Relaxed surfaces of PtAl (P213)

Miller indices refer to the conventional cell with roughly a = 4.9 Å. A slab's termination, or an adsorbate's site, needn't be the most stable one. Unless it was free, the lattice is the bulk crystal's, which may come from another functional.

A (210) slab (20 Al and 20 Pt atoms), relaxed in r2SCAN:
40
Lattice="4.8788 0 0 0 10.9093 0 0 0 26.3611" pbc="T T F"
Al 1.913 10.026 7.441
Pt 4.379 10.378 8.1
Pt 2.861 7.845 8.354
Al 2.991 1.534 8.732
Al 0.44 8.132 8.971
Al 1.957 5.715 9.321
Pt 0.555 1.877 9.437
Pt 1.961 10.258 9.943
Pt 4.404 6.049 10.119
Pt 2.921 3.526 10.247
Al 4.414 10.721 10.61
Al 2.911 8.087 10.867
Al 0.473 3.86 11.007
Al 1.971 1.364 11.488
Pt 0.454 8.525 11.638
Pt 1.968 5.922 11.911
Pt 4.396 1.734 12.323
Al 4.408 6.328 12.677
Pt 2.93 10.026 12.678
Al 2.922 3.762 12.91
Al 0.482 10.42 13.451
Pt 0.491 4.156 13.683
Al 1.969 7.855 13.685
Pt 1.956 1.539 14.038
Pt 4.407 8.26 14.45
Pt 2.894 5.657 14.724
Al 4.41 1.909 14.873
Al 2.913 10.322 15.354
Al 0.472 6.095 15.495
Al 1.975 3.461 15.751
Pt 0.482 10.656 16.115
Pt 1.964 8.133 16.242
Pt 4.4 3.924 16.419
Pt 2.994 1.396 16.924
Al 4.396 8.467 17.041
Al 2.88 6.05 17.39
Al 0.551 1.738 17.63
Pt 0.421 6.337 18.007
Pt 1.94 3.805 18.261
Al 4.352 4.156 18.92
